Relaxed surfaces of PbLa2Br2 (P-3m1)

Miller indices refer to the conventional cell with roughly a = 4.6 Å, c = 10.3 Å. A slab's termination, or an adsorbate's site, needn't be the most stable one. Unless it was free, the lattice is the bulk crystal's, which may come from another functional.

A (0001) slab with O added as an adsorbate (Br6La6OPb3, net moment 1.1 μB), relaxed in RPBE with the first 9 atoms held:
16
Lattice="0 7.9908 0 -6.9203 3.9954 0 0 0 22.5016" pbc="T T F"
Br -4.614 2.664 6.405
Br 0 2.664 6.405
Br -2.307 6.659 6.405
La -2.307 1.332 8.12
La -4.614 5.327 8.12
La 0 5.327 8.12
Pb 0 0 10.001
Pb -2.307 3.995 10.001
Pb -4.614 7.991 10.001
La -4.968 2.881 12.363
La -6.909 6.244 12.364
La -1.933 6.875 12.365
O -6.908 4.004 12.982
Br -2.678 1.558 13.919
Br -4.225 5.552 13.921
Br -6.91 8.889 13.919

A (0001) slab with O added as an adsorbate (Br6La6OPb3, net moment 1.6 μB), relaxed in RPBE with the first 9 atoms held:
16
Lattice="0 7.9908 0 -6.9203 3.9954 0 0 0 22.5016" pbc="T T F"
Br -4.614 2.664 6.405
Br 0 2.664 6.405
Br -2.307 6.659 6.405
La -2.307 1.332 8.12
La -4.614 5.327 8.12
La 0 5.327 8.12
Pb 0 0 10.001
Pb -2.307 3.995 10.001
Pb -4.614 7.991 10.001
La 0 2.362 12.205
La -2.047 6.808 12.201
La -4.874 10.803 12.204
O -6.917 3.995 12.521
Br -0.004 4.964 13.847
Br -4.299 5.508 13.844
Br -2.622 9.499 13.846

A (0001) slab with CO added as an adsorbate (Br6CLa6OPb3), relaxed in RPBE with the first 9 atoms held:
17
Lattice="0 7.9908 0 -6.9203 3.9954 0 0 0 22.5016" pbc="T T F"
Br -4.614 2.664 6.405
Br 0 2.664 6.405
Br -2.307 6.659 6.405
La -2.307 1.332 8.12
La -4.614 5.327 8.12
La 0 5.327 8.12
Pb 0 0 10.001
Pb -2.307 3.995 10.001
Pb -4.614 7.991 10.001
La -4.614 2.664 11.884
La -0.002 2.664 11.889
La -2.307 6.66 11.884
Br -4.611 5.329 13.601
Br 0 5.331 13.599
Br -2.312 9.318 13.594
C -6.736 6.732 17.318
O -6.104 6.927 18.246

A (0001) slab with CO added as an adsorbate (Br6CLa6OPb3), relaxed in RPBE with the first 9 atoms held:
17
Lattice="0 7.9908 0 -6.9203 3.9954 0 0 0 22.5016" pbc="T T F"
Br -4.614 2.664 6.405
Br 0 2.664 6.405
Br -2.307 6.659 6.405
La -2.307 1.332 8.12
La -4.614 5.327 8.12
La 0 5.327 8.12
Pb 0 0 10.001
Pb -2.307 3.995 10.001
Pb -4.614 7.991 10.001
La -4.614 2.664 11.841
La -2.307 6.658 11.841
La 0 2.663 11.998
Br -4.469 5.243 13.576
Br 0 5.502 13.58
Br -2.46 9.233 13.576
C -0.02 2.662 15.077
O -0.039 2.663 16.217

A (0001) slab with CO added as an adsorbate (Br6CLa6OPb3), relaxed in RPBE with the first 9 atoms held:
17
Lattice="0 7.9908 0 -6.9203 3.9954 0 0 0 22.5016" pbc="T T F"
Br -4.614 2.664 6.405
Br 0 2.664 6.405
Br -2.307 6.659 6.405
La -2.307 1.332 8.12
La -4.614 5.327 8.12
La 0 5.327 8.12
Pb 0 0 10.001
Pb -2.307 3.995 10.001
Pb -4.614 7.991 10.001
La -4.653 10.577 12.127
La -2.148 6.753 12.178
La -6.725 6.56 12.336
C -0.074 7.89 12.35
O -5.966 4.371 13.034
Br -2.374 1.892 13.917
Br -0.083 5.127 13.897
Br -4.255 6.621 14.237
